Relaxed structures from a DFT study of these cases, among others:
- the reaction Ga* + F* + CH4(g) → Ga(CH3)* + HF(g) at the added Ga atom (originally bonded to 6 F) on GaF3(01-12) with one added GaF3 unit
- the reaction Ga(CH3)* + 2 F* → GaF2(CH3)(g) at the added Ga atom (originally bonded to 6 F) on GaF3(01-12) with one added GaF3 unit
- the reaction Ga* + 3 F* → GaF3(g) at the added Ga atom (originally bonded to 6 F) on GaF3(01-12) with one added GaF3 unit
- the reaction Ga* + 3 F* + CH4(g) → GaF2(CH3)(g) + HF(g) at the added Ga atom (originally bonded to 6 F) on GaF3(01-12) with one added GaF3 unit
- the etch reaction GaF3(s) + CH4(g) → GaF2(CH3)(g) + HF(g) of bulk GaF3 (R-3c)
- gaseous GaF2(CH3)
- the reaction Ga* + F* + Al(CH3)3(g) → Ga(CH3)* + AlF(CH3)2(g) at the added Ga atom (originally bonded to 6 F) on GaF3(01-12) with one added GaF3 unit
- the reaction Ga* + 3 F* + Al(CH3)3(g) → GaF2(CH3)(g) + AlF(CH3)2(g) at the added Ga atom (originally bonded to 6 F) on GaF3(01-12) with one added GaF3 unit

They can include metastable forms and reference structures, such as a clean host or a free molecule. Learned potentials proposed many of the starting structures, and made any amorphous part.

A slab (CF146Ga49H3), relaxed in r2SCAN+rVV10 with the first 56 atoms held:
199
Lattice="14.2072 0 0 0.9766 14.1736 0 0 0 32.5" pbc="T T F"
F 6.819 0.623 6
F 13.922 0.623 6
F 3.511 4.167 6.001
F 10.614 4.166 6
F 7.306 7.71 6
F 14.411 7.71 6.001
F 3.999 11.253 6.001
F 11.103 11.253 6
F 2.131 0.551 7.268
F 9.235 0.551 7.268
F 4.355 1.89 7.332
F 11.459 1.89 7.331
F 5.927 4.095 7.269
F 13.031 4.095 7.268
F 1.047 5.433 7.332
F 8.151 5.433 7.331
F 2.62 7.638 7.269
F 9.723 7.638 7.268
F 4.843 8.977 7.332
F 11.947 8.977 7.331
F 6.415 11.182 7.269
F 13.519 11.181 7.269
F 1.536 12.52 7.332
F 8.639 12.52 7.331
Ga 0.254 0.226 7.605
Ga 7.357 0.226 7.605
Ga 4.05 3.77 7.606
Ga 11.153 3.77 7.605
Ga 0.742 7.313 7.606
Ga 7.846 7.313 7.605
Ga 4.538 10.857 7.606
Ga 11.642 10.857 7.605
Ga 3.792 0.278 8.02
Ga 10.896 0.278 8.02
Ga 0.484 3.821 8.02
Ga 7.588 3.821 8.02
Ga 4.28 7.365 8.02
Ga 11.384 7.365 8.02
Ga 0.973 10.908 8.02
Ga 8.076 10.908 8.02
F 7.137 2.047 8.249
F 14.241 2.047 8.249
F 2.252 3.317 8.225
F 9.355 3.317 8.225
F 3.829 5.591 8.25
F 10.933 5.591 8.249
F 6.048 6.86 8.226
F 13.151 6.86 8.225
F 7.626 9.134 8.249
F 14.729 9.134 8.25
F 2.74 10.403 8.226
F 9.844 10.403 8.225
F 4.318 12.678 8.249
F 11.421 12.678 8.249
F 6.536 13.947 8.225
F 13.639 13.947 8.225
F 4.573 3.448 9.467
F 11.668 3.443 9.465
F 1.251 6.992 9.477
F 8.352 6.996 9.467
F 5.072 10.531 9.459
F 12.142 10.563 9.499
F 1.749 14.077 9.466
F 8.852 14.084 9.468
F 3.413 0.88 9.709
F 10.528 0.863 9.717
F 7.215 4.424 9.71
F 14.325 4.399 9.717
F 3.938 7.968 9.714
F 11.005 7.981 9.694
F 7.72 11.516 9.712
F 14.789 11.522 9.696
F 2.959 11.518 10.808
F 5.761 0.891 10.856
F 12.872 0.884 10.879
F 1.014 2.221 10.904
F 8.114 2.248 10.877
F 2.466 4.409 10.865
F 9.563 4.433 10.87
F 4.845 5.78 10.886
F 11.911 5.774 10.854
F 6.268 7.996 10.91
F 13.369 7.954 10.926
F 1.518 9.314 10.864
F 8.599 9.337 10.88
F 10.065 11.537 10.925
F 5.301 12.875 10.87
F 12.404 12.866 10.931
Ga 0.463 0.45 11.225
Ga 7.565 0.473 11.221
Ga 4.271 4.011 11.221
Ga 11.369 4.004 11.221
Ga 8.063 7.558 11.227
Ga 4.753 11.096 11.207
Ga 0.985 7.527 11.252
Ga 11.867 11.092 11.297
Ga 11.604 7.553 11.438
Ga 1.214 11.09 11.429
Ga 4.022 0.471 11.476
Ga 11.122 0.47 11.495
Ga 0.721 3.996 11.492
Ga 7.819 4.023 11.479
Ga 4.526 7.556 11.494
Ga 8.312 11.114 11.485
F 2.216 0.036 11.825
F 9.307 0.061 11.838
F 3.736 2.298 11.844
F 10.822 2.302 11.835
F 6.015 3.59 11.834
F 13.114 3.575 11.826
F 0.424 5.806 11.844
F 7.512 5.849 11.843
F 2.75 7.073 11.792
F 9.794 7.116 11.784
F 4.216 9.39 11.842
F 11.297 9.369 11.818
F 13.638 10.645 11.829
F 6.498 10.686 11.821
F 0.917 12.919 11.83
F 7.998 12.944 11.84
F 0.095 1.032 13.029
F 7.172 1.123 12.987
F 3.9 4.644 12.996
F 11.004 4.629 13.002
F 0.769 8.078 13.01
F 7.807 8.192 13.034
F 4.383 11.745 12.976
F 11.583 11.658 13.097
F 4.55 0.131 13.241
F 11.656 0.169 13.25
F 1.267 3.639 13.248
F 8.352 3.68 13.239
F 11.898 7.142 13.216
F 8.837 10.782 13.239
F 1.849 10.878 13.162
F 5.044 7.241 13.267
F 12.267 9.436 14.347
F 2.434 0.971 14.425
F 9.535 1.08 14.434
F 13.385 4.499 14.428
F 8.667 6.001 14.424
F 6.74 11.681 14.42
F 13.91 11.829 14.414
F 4.83 2.439 14.492
F 11.933 2.438 14.505
F 6.262 4.568 14.467
F 1.691 5.93 14.493
F 2.973 8.193 14.543
F 5.342 9.536 14.51
F 9.098 13.11 14.492
Ga 0.632 0.722 14.742
Ga 7.742 0.731 14.68
Ga 4.457 4.244 14.69
Ga 11.583 4.239 14.693
Ga 4.946 11.325 14.664
Ga 1.208 7.709 14.839
Ga 8.267 7.775 14.755
F 13.687 7.039 14.921
F 14.804 9.54 14.92
Ga 12.121 11.276 14.868
F 1.992 13.069 14.898
Ga 1.413 11.257 14.985
Ga 4.243 0.672 15.088
Ga 11.316 0.686 15.104
Ga 0.99 4.241 15.094
Ga 8.075 4.243 15.081
Ga 11.959 7.703 15.051
Ga 4.758 7.772 15.134
F 10.09 8.039 15.093
Ga 8.541 11.338 15.089
F 3.263 10.861 15.326
F 6.1 0.281 15.393
F 13.189 0.3 15.438
F 2.835 3.764 15.415
F 9.926 3.819 15.379
F 6.618 7.308 15.401
F 8.043 9.481 15.407
F 10.353 10.884 15.377
F 4.781 12.981 15.445
F 11.827 13.051 15.401
F 0.54 2.388 15.494
F 7.597 2.405 15.454
F 4.313 5.918 15.461
F 11.47 5.893 15.54
F 12.806 10.779 16.538
F 3.832 1.206 16.693
F 10.952 1.262 16.711
F 0.573 4.824 16.683
F 7.757 4.867 16.677
F 1.069 8.051 16.692
F 12.479 8.292 16.726
F 8.123 11.872 16.696
F 4.479 8.335 16.759
F 1.104 11.008 16.787
Ga 14.04 9.478 17.292
C 14.06 9.447 19.21
H 0.886 9.397 19.55
H 13.516 8.57 19.555
H 13.589 10.351 19.592

A slab (CF146Ga49H3), relaxed in r2SCAN+rVV10 with the first 56 atoms held:
199
Lattice="14.2072 0 0 0.9766 14.1736 0 0 0 32.5" pbc="T T F"
F 6.819 0.623 6
F 13.922 0.623 6
F 3.511 4.167 6.001
F 10.614 4.166 6
F 7.306 7.71 6
F 14.411 7.71 6.001
F 3.999 11.253 6.001
F 11.103 11.253 6
F 2.131 0.551 7.268
F 9.235 0.551 7.268
F 4.355 1.89 7.332
F 11.459 1.89 7.331
F 5.927 4.095 7.269
F 13.031 4.095 7.268
F 1.047 5.433 7.332
F 8.151 5.433 7.331
F 2.62 7.638 7.269
F 9.723 7.638 7.268
F 4.843 8.977 7.332
F 11.947 8.977 7.331
F 6.415 11.182 7.269
F 13.519 11.181 7.269
F 1.536 12.52 7.332
F 8.639 12.52 7.331
Ga 0.254 0.226 7.605
Ga 7.357 0.226 7.605
Ga 4.05 3.77 7.606
Ga 11.153 3.77 7.605
Ga 0.742 7.313 7.606
Ga 7.846 7.313 7.605
Ga 4.538 10.857 7.606
Ga 11.642 10.857 7.605
Ga 3.792 0.278 8.02
Ga 10.896 0.278 8.02
Ga 0.484 3.821 8.02
Ga 7.588 3.821 8.02
Ga 4.28 7.365 8.02
Ga 11.384 7.365 8.02
Ga 0.973 10.908 8.02
Ga 8.076 10.908 8.02
F 7.137 2.047 8.249
F 14.241 2.047 8.249
F 2.252 3.317 8.225
F 9.355 3.317 8.225
F 3.829 5.591 8.25
F 10.933 5.591 8.249
F 6.048 6.86 8.226
F 13.151 6.86 8.225
F 7.626 9.134 8.249
F 14.729 9.134 8.25
F 2.74 10.403 8.226
F 9.844 10.403 8.225
F 4.318 12.678 8.249
F 11.421 12.678 8.249
F 6.536 13.947 8.225
F 13.639 13.947 8.225
F 4.569 3.449 9.468
F 11.675 3.441 9.462
F 1.265 6.985 9.464
F 8.362 6.99 9.465
F 5.068 10.534 9.462
F 12.139 10.562 9.5
F 1.758 14.075 9.463
F 8.854 14.08 9.468
F 3.418 0.881 9.71
F 10.522 0.866 9.714
F 7.212 4.419 9.711
F 14.32 4.42 9.711
F 3.907 7.965 9.711
F 11.013 7.957 9.71
F 7.72 11.511 9.713
F 14.804 11.531 9.697
F 1.519 9.321 10.845
F 2.961 11.523 10.829
F 5.767 0.892 10.859
F 12.876 0.877 10.852
F 1.015 2.24 10.878
F 8.114 2.244 10.878
F 2.461 4.429 10.865
F 9.562 4.427 10.857
F 4.808 5.789 10.88
F 11.916 5.775 10.862
F 6.254 7.973 10.863
F 13.365 7.963 10.86
F 8.603 9.33 10.874
F 10.067 11.528 10.929
F 5.3 12.878 10.875
F 12.406 12.863 10.924
Ga 0.469 0.463 11.212
Ga 7.572 0.467 11.221
Ga 4.265 4.013 11.221
Ga 11.367 4.006 11.213
Ga 0.959 7.553 11.216
Ga 8.062 7.555 11.218
Ga 4.758 11.101 11.212
Ga 11.868 11.086 11.301
Ga 1.217 11.097 11.439
Ga 4.027 0.477 11.479
Ga 11.129 0.468 11.482
Ga 0.717 4.015 11.481
Ga 7.821 4.017 11.481
Ga 11.619 7.545 11.48
Ga 4.513 7.564 11.482
Ga 8.315 11.105 11.486
F 2.218 0.055 11.828
F 9.317 0.059 11.839
F 3.732 2.303 11.844
F 10.834 2.3 11.83
F 6.011 3.597 11.831
F 13.117 3.59 11.826
F 0.429 5.843 11.842
F 7.522 5.844 11.837
F 2.706 7.142 11.831
F 9.805 7.121 11.816
F 4.218 9.395 11.836
F 11.315 9.36 11.84
F 13.644 10.642 11.808
F 6.498 10.686 11.823
F 0.936 12.922 11.844
F 8.005 12.937 11.838
F 0.096 1.095 12.985
F 7.194 1.111 12.988
F 3.898 4.649 12.993
F 10.995 4.635 12.983
F 0.604 8.196 12.988
F 7.681 8.182 12.985
F 4.382 11.74 12.986
F 11.6 11.654 13.094
F 4.56 0.137 13.239
F 11.69 0.178 13.23
F 1.257 3.671 13.238
F 8.353 3.681 13.24
F 5.029 7.228 13.247
F 12.162 7.16 13.221
F 1.825 10.743 13.172
F 8.823 10.753 13.237
F 2.469 1.026 14.439
F 13.38 4.573 14.437
F 10.06 8.101 14.4
F 12.454 9.459 14.368
F 13.948 11.694 14.374
F 9.569 1.058 14.46
F 4.847 2.445 14.496
F 11.969 2.449 14.496
F 6.267 4.573 14.463
F 1.543 5.989 14.47
F 8.644 5.981 14.495
F 2.949 8.118 14.501
F 5.315 9.535 14.476
F 6.758 11.654 14.457
F 2.053 13.075 14.54
F 9.124 13.081 14.468
Ga 0.67 0.719 14.673
Ga 7.771 0.697 14.675
Ga 4.467 4.247 14.684
Ga 11.575 4.247 14.675
Ga 1.147 7.785 14.687
Ga 8.269 7.786 14.675
Ga 4.963 11.332 14.673
Ga 12.147 11.251 14.872
Ga 1.471 11.295 14.976
Ga 4.273 0.68 15.094
Ga 11.368 0.685 15.082
Ga 0.966 4.234 15.091
Ga 8.073 4.218 15.101
Ga 4.766 7.764 15.11
Ga 11.865 7.776 15.065
Ga 8.576 11.304 15.096
F 10.383 10.847 15.335
F 13.253 0.245 15.394
F 6.121 0.251 15.378
F 0.518 2.381 15.444
F 7.602 2.37 15.433
F 2.821 3.796 15.374
F 9.929 3.784 15.368
F 11.422 5.913 15.429
F 6.617 7.327 15.363
F 13.728 7.343 15.396
F 8.093 9.449 15.441
F 0.99 9.503 15.394
F 3.291 10.904 15.379
F 4.792 12.998 15.437
F 11.886 13.049 15.365
F 4.307 5.918 15.45
F 12.754 10.878 16.595
F 3.876 1.216 16.703
F 11.069 1.228 16.716
F 0.604 4.786 16.701
F 7.72 4.757 16.718
F 11.438 8.288 16.672
F 4.435 8.351 16.714
F 1.114 11.85 16.696
F 8.195 11.881 16.696
Ga 13.969 11.285 18.007
F 14.613 9.706 18.31
H 13.102 13.598 18.319
C 13.384 12.803 19.009
H 12.517 12.529 19.608
H 14.178 13.152 19.666

A slab (CF146Ga49H3), relaxed in r2SCAN+rVV10 with the first 56 atoms held:
199
Lattice="14.2072 0 0 0.9766 14.1736 0 0 0 32.5" pbc="T T F"
F 6.819 0.623 6
F 13.922 0.623 6
F 3.511 4.167 6.001
F 10.614 4.166 6
F 7.306 7.71 6
F 14.411 7.71 6.001
F 3.999 11.253 6.001
F 11.103 11.253 6
F 2.131 0.551 7.268
F 9.235 0.551 7.268
F 4.355 1.89 7.332
F 11.459 1.89 7.331
F 5.927 4.095 7.269
F 13.031 4.095 7.268
F 1.047 5.433 7.332
F 8.151 5.433 7.331
F 2.62 7.638 7.269
F 9.723 7.638 7.268
F 4.843 8.977 7.332
F 11.947 8.977 7.331
F 6.415 11.182 7.269
F 13.519 11.181 7.269
F 1.536 12.52 7.332
F 8.639 12.52 7.331
Ga 0.254 0.226 7.605
Ga 7.357 0.226 7.605
Ga 4.05 3.77 7.606
Ga 11.153 3.77 7.605
Ga 0.742 7.313 7.606
Ga 7.846 7.313 7.605
Ga 4.538 10.857 7.606
Ga 11.642 10.857 7.605
Ga 3.792 0.278 8.02
Ga 10.896 0.278 8.02
Ga 0.484 3.821 8.02
Ga 7.588 3.821 8.02
Ga 4.28 7.365 8.02
Ga 11.384 7.365 8.02
Ga 0.973 10.908 8.02
Ga 8.076 10.908 8.02
F 7.137 2.047 8.249
F 14.241 2.047 8.249
F 2.252 3.317 8.225
F 9.355 3.317 8.225
F 3.829 5.591 8.25
F 10.933 5.591 8.249
F 6.048 6.86 8.226
F 13.151 6.86 8.225
F 7.626 9.134 8.249
F 14.729 9.134 8.25
F 2.74 10.403 8.226
F 9.844 10.403 8.225
F 4.318 12.678 8.249
F 11.421 12.678 8.249
F 6.536 13.947 8.225
F 13.639 13.947 8.225
F 4.569 3.448 9.467
F 11.675 3.443 9.462
F 1.27 6.98 9.458
F 8.364 6.991 9.466
F 5.067 10.532 9.462
F 12.138 10.563 9.503
F 1.755 14.075 9.466
F 8.853 14.081 9.467
F 3.417 0.879 9.71
F 10.526 0.865 9.715
F 7.211 4.421 9.71
F 14.319 4.419 9.711
F 3.909 7.967 9.711
F 11.009 7.957 9.71
F 7.721 11.511 9.714
F 14.804 11.531 9.698
F 1.521 9.321 10.841
F 2.96 11.519 10.831
F 5.765 0.891 10.859
F 12.877 0.878 10.858
F 1.013 2.238 10.882
F 8.113 2.245 10.876
F 2.459 4.427 10.862
F 9.561 4.431 10.857
F 4.807 5.788 10.878
F 11.915 5.777 10.862
F 6.257 7.974 10.865
F 13.364 7.961 10.85
F 8.605 9.33 10.876
F 10.069 11.528 10.933
F 5.3 12.876 10.876
F 12.408 12.863 10.929
Ga 0.468 0.461 11.218
Ga 7.57 0.467 11.222
Ga 4.264 4.011 11.218
Ga 11.365 4.007 11.214
Ga 0.959 7.552 11.203
Ga 8.065 7.555 11.22
Ga 4.759 11.099 11.212
Ga 11.87 11.088 11.307
Ga 1.217 11.096 11.439
Ga 4.026 0.476 11.479
Ga 11.128 0.469 11.486
Ga 0.716 4.013 11.48
Ga 7.82 4.018 11.48
Ga 11.62 7.547 11.477
Ga 4.516 7.563 11.48
Ga 8.315 11.106 11.487
F 2.218 0.051 11.828
F 9.315 0.056 11.834
F 3.73 2.302 11.842
F 10.83 2.303 11.826
F 6.009 3.599 11.829
F 13.116 3.594 11.828
F 0.43 5.844 11.838
F 7.522 5.845 11.837
F 2.705 7.143 11.827
F 9.807 7.128 11.828
F 4.221 9.392 11.839
F 11.319 9.36 11.845
F 13.646 10.64 11.811
F 6.499 10.682 11.822
F 8.003 12.936 11.839
F 0.938 12.918 11.851
F 0.105 1.086 12.997
F 7.186 1.11 12.986
F 3.895 4.649 12.989
F 10.998 4.645 12.982
F 0.594 8.203 12.969
F 7.692 8.185 12.992
F 4.376 11.735 12.986
F 11.605 11.646 13.104
F 4.551 0.131 13.24
F 11.692 0.178 13.229
F 1.254 3.662 13.235
F 8.352 3.68 13.237
F 5.046 7.227 13.242
F 12.158 7.171 13.225
F 1.817 10.74 13.179
F 8.829 10.755 13.237
F 9.563 1.069 14.419
F 1.57 5.974 14.431
F 12.452 9.465 14.398
F 6.758 11.661 14.422
F 13.947 11.684 14.403
F 2.459 1.014 14.452
F 4.845 2.439 14.479
F 11.973 2.456 14.462
F 6.266 4.569 14.458
F 13.385 4.577 14.451
F 8.636 5.987 14.478
F 2.96 8.121 14.452
F 10.066 8.099 14.48
F 5.326 9.533 14.499
F 9.124 13.086 14.481
Ga 1.167 7.763 14.645
F 2.039 13.069 14.596
Ga 0.658 0.721 14.696
Ga 7.774 0.706 14.673
Ga 4.468 4.239 14.677
Ga 11.576 4.243 14.672
Ga 8.261 7.785 14.685
Ga 4.969 11.334 14.669
Ga 12.137 11.266 14.896
Ga 1.473 11.282 14.985
Ga 4.273 0.678 15.095
Ga 11.358 0.695 15.083
Ga 0.973 4.233 15.088
Ga 8.074 4.221 15.099
Ga 4.763 7.759 15.103
Ga 11.884 7.77 15.073
Ga 8.567 11.311 15.093
F 10.371 10.849 15.347
F 6.123 0.258 15.374
F 13.235 0.256 15.397
F 7.607 2.377 15.441
F 2.825 3.785 15.37
F 9.928 3.796 15.365
F 4.301 5.914 15.437
F 11.429 5.912 15.429
F 6.608 7.33 15.38
F 13.757 7.318 15.373
F 1.006 9.464 15.4
F 8.079 9.453 15.436
F 3.298 10.892 15.37
F 4.799 12.994 15.444
F 11.861 13.066 15.35
F 0.516 2.391 15.457
F 12.726 10.918 16.625
F 3.885 1.23 16.699
F 11.015 1.31 16.674
F 0.649 4.838 16.688
F 7.711 4.791 16.703
F 4.365 8.324 16.704
F 11.585 8.265 16.718
F 1.133 11.706 16.739
F 8.135 11.869 16.686
H 13.905 8.482 18.01
Ga 14.035 10.959 18.015
H 1.374 9.019 18.335
C 14.527 9.19 18.556
F 13.64 12.451 18.791
H 14.362 9.063 19.623
